Relaxed structures: R-3m RbPrSe2(10-14) on P-43m Cu3VSe4(110)

3 cells of RbPrSe2(10-14) on 3 of Cu3VSe4(110), with [20-2-1] along [1-11]; the film is strained by +3.5% and +2.2% in the plane and −0.9% along its normal. The learned potential PET-MAD placed the film on the substrate, for up to three pairs of terminations. DFT then relaxed up to 6 Å on each side of the interface, with the rest of the substrate held and the rest of the film rigid, and the same atoms of each slab alone.

The interface (54 Cu, 18 Pr, 18 Rb, 108 Se and 18 V atoms), relaxed in r2SCAN+rVV10:
216
Lattice="5.5464 7.8438 0 -11.0929 7.8438 0 0 0 56" pbc="T T F"
Se -6.983 7.862 7.058
Se -1.436 7.862 7.058
Se 4.11 7.862 7.058
Cu -2.455 2.006 7.519
Cu -8.002 9.85 7.519
Cu -2.456 9.85 7.519
Se -4.083 5.954 8.916
Se 1.463 5.954 8.916
Se -4.083 13.798 8.916
Se 1.378 1.976 9.041
V -8.333 7.822 8.993
Cu -5.551 7.845 8.966
V -2.786 7.822 8.993
Cu -0.004 7.845 8.966
V 2.76 7.823 8.993
Cu 5.542 7.845 8.966
Se -4.169 9.82 9.041
Se 1.378 9.82 9.041
Cu -2.814 5.874 10.93
Cu 2.732 5.874 10.93
Se -6.966 7.818 10.901
Se -1.419 7.818 10.901
Se 4.127 7.818 10.901
Cu -2.814 13.717 10.93
Cu -2.753 1.952 10.961
Se -1.419 3.928 10.996
Cu -8.299 9.796 10.961
Cu -2.753 9.796 10.961
Se -6.965 11.772 10.996
Se -1.419 11.772 10.996
Se 1.415 2.002 12.912
Cu -5.546 3.922 12.912
V -2.773 3.922 12.912
Cu 0 3.922 12.912
V 2.773 3.922 12.912
Se -4.131 5.842 12.912
Se 1.415 5.842 12.912
Se -4.131 9.845 12.912
Se 1.415 9.845 12.912
Cu -5.546 11.766 12.912
V -2.773 11.766 12.912
Se -4.131 13.686 12.912
Se -1.415 3.922 14.832
Se -6.962 11.766 14.832
Se -1.415 11.766 14.832
Cu -2.773 1.961 14.873
Cu -8.32 5.883 14.873
Cu -2.773 5.883 14.873
Cu 2.773 5.883 14.873
Se -6.962 7.844 14.914
Se -1.415 7.844 14.914
Se 4.131 7.844 14.914
Cu -8.32 9.805 14.873
Cu -2.773 9.805 14.873
Cu 0 0 16.834
Se -4.131 5.923 16.834
Se 1.415 5.924 16.834
V -8.32 7.844 16.834
Cu -5.546 7.844 16.834
V -2.773 7.844 16.834
Cu 0 7.844 16.834
V 2.773 7.844 16.834
Se -9.678 9.764 16.834
Se -4.131 9.764 16.834
Se 1.415 9.764 16.834
Se -4.131 13.767 16.834
Cu -2.773 1.961 18.795
Se -1.415 3.922 18.836
Cu -8.32 5.883 18.795
Cu -2.773 5.883 18.795
Cu 2.773 5.883 18.795
Se -6.962 7.844 18.754
Se -1.415 7.844 18.754
Se 4.131 7.844 18.754
Cu -8.32 9.805 18.795
Cu -2.773 9.805 18.795
Se -6.962 11.766 18.836
Se -1.415 11.766 18.836
Se 1.415 2.002 20.756
Cu -5.546 3.922 20.756
V -2.773 3.922 20.756
Cu 0 3.922 20.756
V 2.773 3.922 20.756
Se -4.131 5.842 20.756
Se 1.415 5.842 20.756
Se -4.131 9.845 20.756
Se 1.415 9.845 20.756
Cu -5.546 11.766 20.756
V -2.773 11.766 20.756
Se -4.131 13.686 20.756
Cu -2.773 1.961 22.717
Se -1.415 3.922 22.676
Cu -8.32 5.883 22.717
Cu -2.773 5.883 22.717
Cu 2.773 5.883 22.717
Cu -8.32 9.805 22.717
Cu -2.773 9.805 22.717
Se -6.962 11.766 22.676
Se -1.415 11.766 22.676
Se -6.962 7.844 22.758
Se -1.415 7.844 22.758
Se 4.131 7.844 22.758
Cu 0 0 24.678
Se -4.131 5.923 24.678
Se 1.415 5.924 24.678
V -8.32 7.844 24.678
Cu -5.546 7.844 24.678
V -2.773 7.844 24.678
Cu 0 7.844 24.678
V 2.773 7.844 24.678
Se -9.678 9.764 24.678
Se -4.131 9.764 24.678
Se 1.415 9.764 24.678
Se -4.131 13.767 24.678
Se -1.43 3.93 26.525
Cu -2.735 5.92 26.618
Se -6.955 7.833 26.594
Se 4.134 7.836 26.596
Se -1.405 7.884 26.59
Cu -8.249 9.813 26.552
Cu 2.78 9.793 26.602
Se -6.871 11.765 26.647
Se -1.472 11.85 26.62
Cu 2.805 5.86 26.654
Cu -2.786 9.844 26.665
Cu -2.864 13.786 26.711
Cu 0.064 3.882 28.365
Cu -5.468 4.024 28.41
Se -9.685 9.78 28.434
V -2.758 3.902 28.467
Se 1.409 9.902 28.527
V -8.309 11.623 28.493
Cu -5.487 11.668 28.626
V -2.696 11.825 28.632
Se 1.492 5.773 28.716
Se -3.995 5.913 28.655
Se -3.918 9.883 28.764
Se -4.145 13.702 28.785
Se -1.365 3.649 30.253
Se -7.076 11.225 30.393
Se -1.188 11.893 30.404
Cu -2.571 5.677 30.513
Cu -2.786 13.566 30.709
Cu 2.101 4.755 30.778
Rb 1.454 8.238 31.887
Se -2.257 6.912 32.467
Rb -6.041 13.456 32.712
Rb -2.591 10.336 32.828
Se -8.312 6.457 32.936
Pr -5.235 6.525 32.882
Se -5.782 9.376 32.927
Pr -8.704 9.524 32.923
Se 1.532 4.655 32.989
Se -0.625 1.183 33.065
Se -4.406 3.62 33.126
Pr -1.443 4.072 33.159
Se -5.203 6.55 35.803
Se -8.837 9.25 35.838
Rb -1.678 7.576 35.916
Pr -0.809 1.005 36.009
Pr -4.537 3.571 36.031
Se -1.488 4 36.028
Pr -8.219 6.254 36.028
Rb 2.011 5.008 36.141
Rb -5.425 10.164 36.081
Se 1.734 8.486 36.198
Se -2.022 11.131 36.194
Se -5.657 13.741 36.191
Se -0.796 1.017 39.017
Se -4.494 3.632 39.017
Se -8.191 6.247 39.017
Rb -1.065 4.579 39.195
Rb -4.763 7.194 39.195
Pr 1.709 8.499 39.195
Rb -8.46 9.809 39.195
Pr -1.988 11.113 39.195
Pr -5.686 13.728 39.195
Se 2.367 5.526 39.373
Se -1.331 8.141 39.373
Se -5.029 10.755 39.373
Se 1.698 8.466 42.186
Se -2 11.081 42.186
Se -5.697 13.696 42.186
Rb -0.42 1.57 42.364
Rb -4.117 4.184 42.364
Pr 2.355 5.489 42.363
Rb -7.815 6.799 42.364
Pr -1.343 8.104 42.363
Pr -5.041 10.719 42.363
Se -0.686 5.131 42.542
Se -4.383 7.746 42.542
Se -8.081 10.361 42.542
Se 2.317 5.46 45.403
Se -1.38 8.075 45.403
Se -5.078 10.689 45.403
Pr -0.704 5.105 45.582
Pr -4.401 7.72 45.582
Rb 2.04 8.976 45.568
Pr -8.099 10.334 45.582
Rb -1.658 11.591 45.568
Rb -5.356 14.205 45.568
Se -0.061 2.086 45.655
Se -3.759 4.701 45.655
Se -7.456 7.316 45.655
Pr -0.174 1.933 48.544
Pr -3.872 4.548 48.544
Pr -7.569 7.162 48.544
Se -0.809 4.96 48.553
Se -4.507 7.575 48.553
Se -8.204 10.19 48.553
Rb 2.668 5.944 48.843
Rb -1.03 8.559 48.843
Rb -4.728 11.173 48.843
Se 2.437 9.54 48.911
Se -1.261 12.154 48.911
Se -4.959 14.769 48.911

The strained slab of R-3m RbPrSe2(10-14) alone (18 Pr, 18 Rb and 36 Se atoms), relaxed in r2SCAN+rVV10:
72
Lattice="5.5464 7.8438 0 -11.0929 7.8438 0 0 0 30.24" pbc="T T F"
Se 1.562 4.356 7.041
Se -2.137 6.971 7.04
Rb 1.354 7.983 7.035
Se -5.834 9.585 7.04
Rb -2.344 10.595 7.036
Rb -6.042 13.212 7.034
Se -0.727 1.117 7.366
Se -4.425 3.731 7.367
Pr -1.376 4.125 7.417
Se -8.123 6.346 7.366
Pr -5.074 6.74 7.417
Pr -8.771 9.355 7.417
Pr -0.838 0.958 10.336
Pr -4.535 3.573 10.336
Se -1.482 3.97 10.267
Pr -8.232 6.187 10.336
Se -5.18 6.585 10.267
Se -8.877 9.199 10.267
Rb 1.984 4.942 10.357
Rb -1.715 7.56 10.355
Rb -5.412 10.176 10.356
Se 1.702 8.47 10.508
Se -1.995 11.085 10.508
Se -5.693 13.7 10.508
Se -0.834 0.944 13.354
Se -4.532 3.559 13.354
Se -8.229 6.173 13.354
Rb -1.103 4.506 13.532
Rb -4.801 7.121 13.532
Pr 1.671 8.426 13.531
Rb -8.498 9.735 13.532
Pr -2.026 11.04 13.531
Pr -5.724 13.655 13.531
Se 2.329 5.453 13.71
Se -1.369 8.068 13.71
Se -5.067 10.682 13.71
Se 1.66 8.393 16.522
Se -2.038 11.008 16.522
Se -5.735 13.623 16.522
Rb -0.458 1.497 16.7
Rb -4.155 4.111 16.7
Pr 2.317 5.416 16.7
Rb -7.853 6.726 16.7
Pr -1.381 8.031 16.7
Pr -5.079 10.646 16.7
Se -0.724 5.058 16.879
Se -4.421 7.673 16.879
Se -8.119 10.288 16.879
Se 2.279 5.387 19.739
Se -1.418 8.002 19.739
Se -5.116 10.616 19.739
Pr -0.742 5.032 19.918
Pr -4.439 7.646 19.918
Rb 2.002 8.903 19.904
Pr -8.137 10.261 19.918
Rb -1.696 11.517 19.904
Rb -5.394 14.132 19.904
Se -0.099 2.013 19.992
Se -3.797 4.628 19.992
Se -7.494 7.242 19.992
Pr -0.212 1.86 22.881
Pr -3.91 4.475 22.881
Se -0.847 4.887 22.89
Pr -7.607 7.089 22.881
Se -4.545 7.502 22.89
Se -8.243 10.116 22.89
Rb 2.63 5.871 23.179
Rb -1.068 8.486 23.179
Se 2.399 9.466 23.247
Rb -4.766 11.1 23.179
Se -1.299 12.081 23.247
Se -4.997 14.696 23.247
